Relaxed surfaces of LaCsSi2Te2O12 (P-3)

Miller indices refer to the conventional cell with roughly a = 5.0 Å, c = 11.8 Å. A slab's termination, or an adsorbate's site, needn't be the most stable one. Unless it was free, the lattice is the bulk crystal's, which may come from another functional.

A (0001) slab (2 Cs, 2 La, 24 O, 4 Si and 4 Te atoms), relaxed in r2SCAN+rVV10:
36
Lattice="4.9468 0 0 0 8.5681 0 0 0 28.385" pbc="T T F"
Cs 0.009 0.047 8.488
O 1.624 5.974 10.525
O 4.081 1.654 10.59
O 1.441 2.682 10.552
O 4.329 4.181 10.557
O 3.946 7.012 10.559
O 1.898 8.486 10.555
Te 2.459 1.447 11.547
Si 4.941 2.864 11.536
Te 0.016 5.694 11.477
Si 2.481 7.133 11.536
O 0.594 4.21 12.63
O 3.382 5.969 12.625
O 1.022 6.941 12.631
O 0.869 1.671 12.66
O 3.473 2.696 12.654
O 3.036 8.501 12.652
La 2.469 4.328 14.192
La 0.004 8.524 14.193
O 3.948 1.588 15.731
O 1.605 2.613 15.725
O 4.385 4.351 15.733
O 1.88 0.074 15.755
O 1.452 5.911 15.754
O 4.038 6.884 15.76
Si 2.479 1.42 16.849
Te 0.014 2.838 16.838
Si 4.939 5.72 16.848
Te 2.457 7.158 16.908
O 3.091 0.103 17.828
O 1.033 1.602 17.833
O 3.339 2.63 17.795
O 0.576 4.366 17.83
O 3.474 5.84 17.826
O 0.849 6.878 17.86
Cs 2.464 4.237 19.897

A (21-34) slab (8 Cs, 8 La, 96 O, 16 Si and 16 Te atoms), relaxed in r2SCAN+rVV10:
144
Lattice="13.0879 0 0 5.6091 13.6407 0 0 0 28.8029" pbc="T T F"
O 4.988 9.928 8.349
O 15.815 12.152 8.545
O 2.215 3.36 8.584
O 15.652 9.546 8.721
Cs 4.645 6.805 8.87
Si 16.749 10.936 9.04
O 7.901 11.666 8.985
O 6.967 1.736 9.369
Te 6.461 10.641 9.374
O 11.306 10.956 9.422
O 7.348 8.955 9.59
O 5.055 11.902 9.648
La 14.166 13.399 9.55
O 4.296 0.852 9.745
O 10.396 1.725 9.846
Te 2.88 2.254 9.82
O 13.263 8.535 9.949
O 1.553 0.894 10.003
O 4.611 3.215 9.989
O 10.852 8.522 10.072
Si 5.626 1.883 10.176
Si 12.116 9.805 10.213
Cs 13.184 5.439 10.528
Te 14.9 9.384 10.461
O 13.636 10.839 10.45
La 9.795 12.1 10.626
O 16.401 10.588 10.707
O 12.191 13.217 10.918
O 15.841 7.802 10.976
Te 11.348 1.199 11.301
O 12.833 2.379 11.346
O 6.072 7.663 11.342
O 6.454 10.371 11.267
Si 7.417 8.845 11.372
O 8.585 7.554 11.486
O 15.639 13.367 11.537
O 12.782 0.003 11.625
O 2.326 2.522 11.598
Si 1.104 1.177 11.701
O 8.888 9.932 11.69
O 5.72 1.871 11.844
Te 10.212 8.484 11.824
O 11.66 9.895 11.891
Cs 8.446 4.505 12.116
O 7.767 13.419 12.186
O 11.194 6.96 12.408
O 14.744 9.328 12.432
La 17.746 11.411 12.473
Te 6.611 0.347 12.637
O 8.219 1.389 12.655
Si 15.769 7.882 12.766
O 3.932 6.644 12.92
O 14.514 6.656 12.872
O 10.671 12.853 12.905
O 10.647 1.551 13
O 4.142 9.029 13.052
Si 9.41 0.232 13.211
Te 5.528 7.632 13.155
O 6.98 8.946 13.157
O 13.634 12.721 13.156
O 0.946 1.431 13.449
Cs 3.903 3.745 13.667
O 16.08 12.531 13.733
O 6.555 6.153 13.838
O 10.154 8.632 13.767
La 13.109 10.468 13.86
Te 7.573 13.599 14.114
Si 11.161 7.125 14.172
O 6.147 12.242 14.235
O 12.626 8.186 14.34
O 6.097 0.726 14.433
O 3.577 0.906 14.412
O 12.315 5.815 14.391
O 9.796 5.995 14.37
O 8.875 12.176 14.463
O 15.355 8.12 14.567
Si 10.341 13.237 14.631
Te 13.929 6.763 14.689
La 8.393 9.894 14.943
O 9.337 0.569 14.965
O 11.348 11.73 15.036
Cs 11.989 2.976 15.136
O 5.422 7.831 15.07
O 14.946 5.291 15.354
Si 6.483 6.489 15.592
O 7.868 7.641 15.647
O 14.521 11.416 15.646
Te 15.973 12.73 15.648
O 5.245 5.17 15.803
O 17.36 11.333 15.751
O 1.379 0.065 15.931
O 11.961 0.077 15.883
O 10.831 7.509 15.898
Si 5.733 12.48 16.036
O 7.673 5.332 16.147
Te 9.281 6.374 16.166
La 3.756 8.951 16.329
O 6.758 11.034 16.371
O 10.307 13.402 16.395
O 13.735 6.943 16.617
Cs 7.446 2.216 16.687
O 9.842 10.467 16.912
O 10.172 4.85 16.959
Te 11.29 11.878 16.979
Si 14.789 5.545 17.102
O 12.614 10.43 17.113
O 13.567 4.199 17.204
O 3.11 6.718 17.178
O 5.863 6.995 17.266
O 12.916 12.808 17.317
Si 14.084 11.517 17.431
O 3.06 4.342 17.456
Te 4.544 5.522 17.502
O 15.048 9.991 17.536
O 15.429 12.699 17.461
O 5.661 12.56 17.827
O 9.31 7.145 17.885
O 5.101 9.774 18.096
La 11.707 8.262 18.177
Cs 2.708 1.283 18.275
Te 6.602 10.978 18.342
O 7.865 9.523 18.353
Si 10.266 4.838 18.627
Si 9.386 10.557 18.59
O 10.649 11.84 18.731
O 11.282 3.507 18.814
O 14.34 5.827 18.8
O 8.239 11.827 18.854
Te 13.013 4.467 18.983
O 5.496 4.996 18.957
O 11.597 5.87 19.058
O 16.447 8.46 19.155
O 14.153 11.407 19.213
La 7.335 6.963 19.253
O 8.925 4.985 19.434
O 10.196 9.406 19.381
Te 15.041 9.721 19.429
O 13.6 8.696 19.818
Si 4.753 9.426 19.763
Cs 16.857 13.557 19.933
O 5.85 10.816 20.082
O 13.677 3.361 20.219
O 5.687 8.21 20.258
O 16.514 10.434 20.454

A (10-12) slab (3 Cs, 3 La, 36 O, 6 Si and 6 Te atoms), relaxed in r2SCAN+rVV10 with the first 18 atoms held:
54
Lattice="4.9468 0 0 0 14.7489 0 0 0 26.2546" pbc="T T F"
O 3.071 12.784 11.677
O 4.059 10.058 11.906
O 1.456 3.407 12.3
O 0.576 5.981 12.284
Te 2.473 11.123 12.359
Si 0 4.292 12.747
O 1.464 9.478 12.719
O 4.089 2.806 13.143
La 2.473 7.283 13.127
O 0.858 11.76 13.112
Cs 0 14.657 13.127
O 3.483 5.088 13.536
Si 0 10.273 13.507
Te 2.473 3.443 13.895
O 4.37 8.585 13.97
O 3.491 11.158 13.954
O 0.888 4.507 14.348
O 1.876 1.782 14.578
O 0.258 0.326 7.911
O 1.476 12.52 8.504
O 3.974 6.144 8.838
O 2.941 8.506 8.819
Te 4.937 13.649 8.972
O 3.88 11.998 9.201
Cs 2.359 2.401 9.412
O 1.688 5.57 9.454
Si 2.598 7.069 9.502
La 4.748 9.77 9.611
O 3.261 14.253 9.661
Si 2.407 12.755 10.013
O 1.041 7.698 10.252
Te 0.074 5.994 10.396
O 1.861 11.058 10.509
O 0.99 13.708 10.56
O 4.415 4.298 11.012
O 3.45 7.053 10.991
O 0.532 10.268 15.243
O 1.497 7.512 15.263
O 3.956 0.858 15.695
O 3.085 3.508 15.745
Te 4.873 8.572 15.859
O 3.906 6.867 16.003
Si 2.539 1.811 16.242
O 1.686 0.313 16.594
La 0.199 4.795 16.644
Si 2.348 7.496 16.753
O 3.259 8.995 16.801
Cs 2.588 12.164 16.843
O 1.067 2.568 17.054
Te 0.01 0.916 17.282
O 2.006 6.059 17.436
O 0.973 8.422 17.417
O 3.471 2.046 17.751
O 4.689 14.239 18.343

A (11-20) slab (5 Cs, 5 La, 60 O, 10 Si and 10 Te atoms), relaxed in r2SCAN+rVV10:
90
Lattice="8.5681 0 0 0 12.005 0 0 0 28.3088" pbc="T T F"
O 2.489 10.011 7.775
O 6.051 10.164 8.104
O 6.067 1.617 8.17
O 8.469 8.712 8.303
O 2.622 1.432 8.479
La 4.352 11.887 8.843
Si 7.177 9.573 9.015
O 0.258 3.46 9.061
O 0.126 1.097 9.182
Te 1.377 9.663 9.15
Te 7.271 2.363 9.303
Si 1.536 2.191 9.377
Cs 4.282 5.977 9.443
O 8.368 10.606 9.735
O 2.519 3.572 10.036
O 6.153 3.69 10.127
O 6.731 8.613 10.312
O 2.495 10.704 10.364
O 1.656 8.424 10.528
O 5.772 11.088 10.593
O 4.107 8.616 10.861
O 1.626 1.591 11.001
O 4.444 1.711 11.126
O 6.978 1.681 11.053
Cs 8.564 6.014 11.407
Te 5.604 9.537 11.616
Te 2.955 2.797 11.728
Si 5.776 2.805 11.715
Si 2.755 9.413 11.651
La 8.516 0.009 11.767
O 4.466 3.898 12.113
O 4.028 10.366 12.462
O 6.925 3.84 12.593
O 1.5 10.334 12.572
O 1.752 3.835 12.791
O 6.968 10.393 12.752
O 2.538 8.22 12.937
O 5.906 8.298 13.038
O 5.879 1.778 13.252
O 2.77 1.76 13.376
O 0.132 1.742 13.535
O 8.386 8.206 13.519
Te 1.349 9.154 14.118
Si 7.044 9.194 14.089
La 4.284 0 14.154
Si 1.524 2.811 14.22
Te 7.219 2.851 14.191
Cs 4.284 6.002 14.154
O 0.182 3.799 14.79
O 8.436 10.263 14.774
O 5.798 10.245 14.933
O 2.689 10.227 15.056
O 2.662 3.707 15.27
O 6.03 3.785 15.372
O 6.816 8.17 15.518
O 1.6 1.612 15.557
O 7.068 1.671 15.737
O 1.643 8.165 15.715
O 4.54 1.639 15.847
O 4.102 8.107 16.195
La 0.052 11.996 16.541
Si 2.793 9.2 16.594
Te 5.613 9.208 16.581
Te 2.965 2.468 16.692
Si 5.814 2.592 16.657
Cs 0.004 5.991 16.901
O 4.124 10.294 17.183
O 1.59 10.324 17.256
O 6.942 10.414 17.307
O 4.461 3.389 17.447
O 2.796 0.917 17.716
O 6.912 3.581 17.781
O 6.073 1.301 17.945
O 1.837 3.392 17.997
O 2.415 8.315 18.182
O 6.049 8.433 18.273
O 0.2 1.399 18.574
Cs 4.286 6.028 18.866
Si 7.032 9.814 18.932
Te 1.297 9.642 19.006
O 8.442 10.908 19.127
Te 7.191 2.342 19.159
O 8.31 8.545 19.248
Si 1.392 2.432 19.294
La 4.216 0.118 19.466
O 5.946 10.573 19.829
O 0.099 3.293 20.006
O 2.501 10.388 20.139
O 2.517 1.841 20.205
O 6.079 1.994 20.533

A (12-34) slab (8 Cs, 8 La, 96 O, 16 Si and 16 Te atoms), relaxed in r2SCAN+rVV10 with the first 60 atoms held:
144
Lattice="13.0879 0 0 -5.6091 13.6407 0 0 0 29.0368" pbc="T T F"
O 3.672 13.267 12.218
O 5.709 2.038 12.297
La 2.805 3.844 12.381
Cs 6.544 10.665 12.381
O -0.1 5.65 12.465
O 9.416 8.062 12.543
Si 10.283 0.995 12.691
O 8.959 2.276 12.738
O 11.508 2.358 12.891
O 6.099 13.614 12.862
O 1.447 0.029 12.965
Te 0.935 7.227 13.009
Te 0 1.23 13.178
O -0.512 8.428 13.222
O 2.515 6.099 13.296
O 2.315 8.484 13.324
O 5.064 6.181 13.449
Si 3.739 7.462 13.495
O 4.607 0.395 13.643
O 1.035 2.807 13.722
La -1.87 4.613 13.806
Cs 1.87 11.433 13.806
O 8.313 6.419 13.89
O 4.742 8.831 13.969
Si 5.609 1.764 14.116
O 4.285 3.045 14.163
O 7.034 0.742 14.287
O 6.833 3.127 14.316
O 9.861 0.798 14.39
Te 9.349 7.996 14.434
Te 8.414 1.999 14.603
O 7.901 9.197 14.647
O -2.159 6.868 14.721
O -2.36 9.253 14.749
O 0.39 6.95 14.874
Si -0.935 8.231 14.92
O -0.067 1.164 15.068
O 9.449 3.576 15.147
La 6.544 5.382 15.231
Cs -2.805 12.202 15.231
O 3.639 7.188 15.315
O 0.067 9.6 15.394
Si 0.935 2.533 15.542
O -0.39 3.814 15.588
O 2.36 1.511 15.712
O 2.159 3.896 15.741
O 5.187 1.566 15.815
Te 4.674 8.765 15.859
Te 3.739 2.768 16.028
O 6.255 7.636 16.146
O 3.227 9.966 16.072
O 6.054 10.021 16.174
O 8.803 7.719 16.299
Si 7.479 9 16.345
O 8.346 1.932 16.493
O 4.775 4.344 16.572
La 1.87 6.151 16.656
O -1.035 7.957 16.74
Cs 5.609 12.971 16.656
O 8.481 10.369 16.819
O 0.898 3.008 8.319
O 3.341 5.568 8.486
O 0.545 5.841 8.882
Te 1.835 4.439 8.977
O 0.376 11.841 8.981
O 5.87 3.906 9.089
Cs 2.68 8.876 9.25
O 5.251 12.955 9.221
La -0.465 1.207 9.503
O 9.289 4.151 9.514
Si 4.614 4.823 9.485
O 3.344 3.524 9.678
O 5.391 6.424 9.672
O 7.868 0.608 9.765
Si 0.979 12.904 9.941
O 5.443 0.686 9.973
O -4.468 13.366 10.121
O -1.444 6.821 10.228
O 2.639 11.874 10.151
Te 10.263 5.486 10.303
Te 3.82 13.305 10.334
O 8.908 6.82 10.357
O -1.212 4.463 10.508
La 7.276 3.038 10.572
Si -0.02 5.841 10.626
Cs -1.471 9.928 10.562
O 1.284 4.649 10.778
O 10.436 1.26 10.877
O 0.935 7.279 11.072
O 4.599 4.841 11.232
Si 2.032 0.21 11.376
O 0.582 1.745 11.427
O 3.133 1.491 11.458
O -2.256 12.762 11.475
Te 5.614 6.47 11.568
O 0.578 12.745 11.618
Te 4.777 0.421 11.735
O 7.197 5.34 11.793
O 4.155 7.671 11.791
O 6.998 7.736 11.838
O 9.737 5.406 12.119
Si 8.412 6.7 12.061
O 8.025 4.589 16.918
Si 9.351 3.295 16.976
O 0.519 2.324 17.246
O 10.764 2.259 17.199
O 10.565 4.655 17.243
Te -0.102 9.574 17.302
O -1.513 10.89 17.419
Te -0.94 3.525 17.469
O 4.092 8.25 17.609
O 1.541 8.504 17.578
O 1.321 10.874 17.562
Si 2.642 9.785 17.661
O 0.075 5.153 17.805
O 3.739 2.716 17.965
O 7.326 8.735 18.16
O 3.39 5.346 18.259
Si 4.695 4.154 18.411
Cs 6.145 0.066 18.475
O 5.886 5.531 18.529
La -2.601 6.957 18.464
O 8.854 3.175 18.68
Te 7.499 4.509 18.733
Te 8.334 10.33 18.703
O 6.118 3.174 18.809
O 3.533 10.269 18.916
O -3.574 11.762 18.885
O -0.769 9.309 19.064
Si -1.913 10.732 19.096
O -3.194 9.387 19.271
O -0.717 3.57 19.364
O 1.33 6.471 19.359
O 8.473 5.844 19.522
La 5.14 8.787 19.534
Si 0.06 5.172 19.552
Cs 1.994 1.119 19.787
O 6.902 10.68 19.816
O -1.195 6.089 19.948
Te 2.839 5.555 20.06
O -1.311 11.795 20.056
O 4.13 4.154 20.155
O 1.333 4.427 20.551
O 3.776 6.987 20.718

A (10-13) slab (4 Cs, 4 La, 48 O, 8 Si and 8 Te atoms), relaxed in r2SCAN+rVV10 with the first 27 atoms held:
72
Lattice="4.9468 0 0 2.4734 17.5868 0 0 0 28.3115" pbc="T T F"
O 4.059 8.026 12.047
O 3.071 10.744 12.363
Te 2.473 1.148 12.685
O 3.483 2.831 12.658
La 2.473 5.064 12.694
O 1.464 7.297 12.729
Te 2.473 8.98 12.702
O 4.349 16.971 13.024
O 0.888 2.102 13.34
O 5.805 9.455 13.566
Si 4.947 7.92 13.659
O 4.37 6.173 13.778
O 6.403 15.885 14.039
Cs 4.947 12.292 14.156
O 3.491 8.699 14.273
O 3.05 0.824 14.533
O 4.089 15.129 14.745
Si 4.947 16.664 14.652
O 1.586 4.896 14.971
O 5.545 7.613 15.287
La 4.947 1.933 15.618
Te 4.947 5.849 15.626
Te 2.473 15.604 15.609
O 3.483 17.288 15.583
O 3.937 4.166 15.653
O 6.822 13.841 15.949
O 5.834 16.558 16.264
O 4.066 4.979 8.331
O 1.761 4.213 8.768
O 2.901 7.203 8.83
O 5.189 13.704 9.102
Si 2.655 5.63 9.19
O 6.416 11.088 9.201
La 4.856 8.168 9.712
Te 5.094 4.355 9.778
O 3.879 10.435 9.799
Te 4.927 12.104 9.879
O 4.419 2.606 10.038
O 1.112 6.04 10.131
O 3.529 5.278 10.632
Si 2.402 11.036 10.721
O 3.251 12.571 10.667
Cs 2.55 15.576 10.692
O 1.832 9.298 10.903
O 1.462 1.394 11.112
O 5.93 11.867 11.45
O 0.684 3.89 11.62
Si 4.967 2.203 11.675
O 4.089 0.688 11.804
Si 2.46 4.78 16.581
O 3.353 6.291 16.589
O 1.826 3.092 16.745
Cs 2.589 9.308 16.935
O 3.916 12.667 16.897
O 1.014 5.574 17.216
O 3.059 15.293 17.458
Si 2.503 13.534 17.586
O 6.581 12.004 17.654
O 3.926 1.746 17.773
O 2.965 4.428 18.328
O 1.38 0.962 18.362
Te 4.918 12.458 18.469
O 5.973 14.121 18.547
La 5.118 16.363 18.509
Te 2.358 2.635 18.561
O 3.424 13.466 19.131
Si 4.775 1.415 19.23
O 4.693 10.88 19.307
O 0.748 2.877 19.586
O 6.901 17.473 19.624
Cs 4.99 5.722 19.872
O 3.406 2.216 20.071

A (2-1-14) slab (6 Cs, 6 La, 72 O, 12 Si and 12 Te atoms), relaxed in r2SCAN+rVV10 with the first 39 atoms held:
108
Lattice="8.5681 0 0 0 15.5564 0 0 0 27.8534" pbc="T T F"
O 6.99 3.96 11.884
O 1.67 3.859 12.007
O 0.092 13.262 12.028
O 4.192 3.693 12.208
O 2.614 13.097 12.229
O 5.862 12.995 12.352
O 8.498 6.129 12.532
O 5.962 5.931 12.772
O 2.676 5.853 12.866
Te 2.856 11.332 12.868
Si 5.712 11.313 12.852
La 4.284 7.691 13.073
Cs 4.284 15.469 13.073
Si 2.856 4.069 13.293
Te 5.712 4.051 13.277
O 5.892 9.529 13.279
O 2.606 9.452 13.373
O 0.07 9.254 13.613
O 2.706 2.387 13.793
O 5.954 2.286 13.916
O 4.376 11.689 13.937
O 8.476 2.12 14.117
O 6.898 11.524 14.138
O 1.578 11.422 14.261
O 4.214 4.556 14.441
O 1.678 4.358 14.681
O 6.96 4.28 14.775
Si 1.428 9.74 14.761
Te 7.14 9.759 14.777
La 0 6.118 14.981
Cs 0 13.896 14.981
Te 1.428 2.478 15.186
Si 7.14 2.496 15.202
O 1.608 7.956 15.188
O 6.89 7.879 15.282
O 4.354 7.681 15.522
O 6.99 0.814 15.702
O 1.67 0.713 15.825
O 0.092 10.116 15.846
O 5.04 14.573 7.856
O 1.398 7.044 8.334
O 4.102 7.176 8.457
O 0.263 7.588 8.588
Te 2.708 14.819 8.944
O 2.432 1.071 8.96
O 6.218 9.007 8.997
Cs 4.224 3.256 9.174
O 2.401 9.11 9.296
Si 5.462 14.204 9.328
La 3.985 10.727 9.389
Te 5.617 7.386 9.62
Si 2.739 7.5 9.605
O 2.617 12.481 9.594
O 5.745 12.551 9.573
O 0.036 12.216 9.833
O 5.947 5.563 10.01
O 2.706 5.731 9.971
O 6.827 14.607 10.21
O 4.188 14.782 10.217
O 8.469 5.307 10.296
O 1.449 14.497 10.355
O 4.171 7.909 10.732
La 0.069 9.389 10.73
Si 1.457 12.842 10.851
O 6.965 7.466 11.029
O 1.62 7.554 11.01
Te 7.182 12.813 10.961
Cs 0.068 1.503 11.082
Te 1.419 5.646 11.39
Si 7.168 5.678 11.417
O 1.618 11.062 11.408
O 6.895 10.974 11.514
O 4.358 10.824 11.716
O 4.242 0.386 16.047
O 2.57 9.924 16.135
O 5.907 9.835 16.234
O 8.492 2.931 16.359
O 5.9 2.818 16.468
Te 2.884 8.115 16.672
Si 5.731 8.102 16.68
O 2.59 2.661 16.77
Cs 4.277 12.297 16.755
O 2.597 6.212 16.903
Si 2.967 0.96 17.007
Te 5.712 1.035 17.102
O 5.763 6.342 17.087
O 0.023 5.807 17.295
La 4.267 4.491 17.358
O 4.377 8.497 17.77
O 6.999 8.187 17.905
O 0.089 14.734 18.047
O 5.998 14.809 17.966
O 2.607 15.249 18.006
O 4.243 1.627 18.145
O 1.658 7.956 18.189
Si 1.334 6.268 18.27
O 7.052 1.366 18.503
La 0.166 3.447 18.695
O 6.651 4.52 18.733
Te 6.948 6.42 18.704
O 2.053 4.885 18.828
Cs 0.011 10.294 18.801
Si 7.314 15.302 18.843
O 1.206 1.467 19.497
Te 1.341 15.191 19.486
O 0.125 6.44 19.56
O 5.82 6.784 20.055
O 7.827 15.061 20.329

A (10-10) slab (3 Cs, 3 La, 36 O, 6 Si and 6 Te atoms), relaxed in r2SCAN+rVV10:
54
Lattice="4.9468 0 0 0 12.005 0 0 0 30.6601" pbc="T T F"
Te 2.033 9.854 8.148
O 0.408 8.765 8.204
O 3.045 8.531 9.031
O 3.556 10.883 9.127
Si 4.494 9.517 9.425
O 1.017 10.634 9.576
O 1.773 2.417 10.3
La 2.354 0.285 10.92
O 0.868 3.355 10.916
Cs 2.603 5.927 10.948
O 4.684 8.91 10.923
O 4.599 0.972 11.419
Te 0.101 2.45 12.503
Si 4.783 9.176 12.522
O 3.325 10.288 12.521
O 3.452 3.501 12.639
O 1.283 8.174 12.672
O 1.721 1.409 12.977
O 0.72 10.36 13.444
O 3.88 8.155 13.509
O 1.11 3.587 13.711
Te 2.335 9.251 13.822
O 4.041 1.632 13.984
Si 2.564 2.654 13.96
O 2.973 10.417 15.216
La 0 0 15.33
O 3.125 3.692 15.267
Cs 0 6.002 15.33
O 1.974 1.588 15.444
O 1.822 8.313 15.393
Si 2.382 9.351 16.7
O 0.906 10.373 16.677
Te 2.611 2.754 16.838
O 3.837 8.418 16.949
O 4.227 1.645 17.216
O 1.067 3.85 17.151
O 3.226 10.596 17.683
O 3.664 3.831 17.988
O 1.495 8.504 18.021
O 1.622 1.717 18.139
Si 0.164 2.829 18.138
Te 4.845 9.555 18.157
O 0.348 11.033 19.241
O 0.262 3.095 19.738
Cs 2.344 6.078 19.712
O 4.079 8.65 19.744
La 2.592 11.72 19.74
O 3.174 9.588 20.36
O 3.929 1.371 21.084
Si 0.453 2.488 21.235
O 1.391 1.122 21.533
O 1.901 3.474 21.629
Te 2.914 2.151 22.513
O 4.538 3.24 22.456
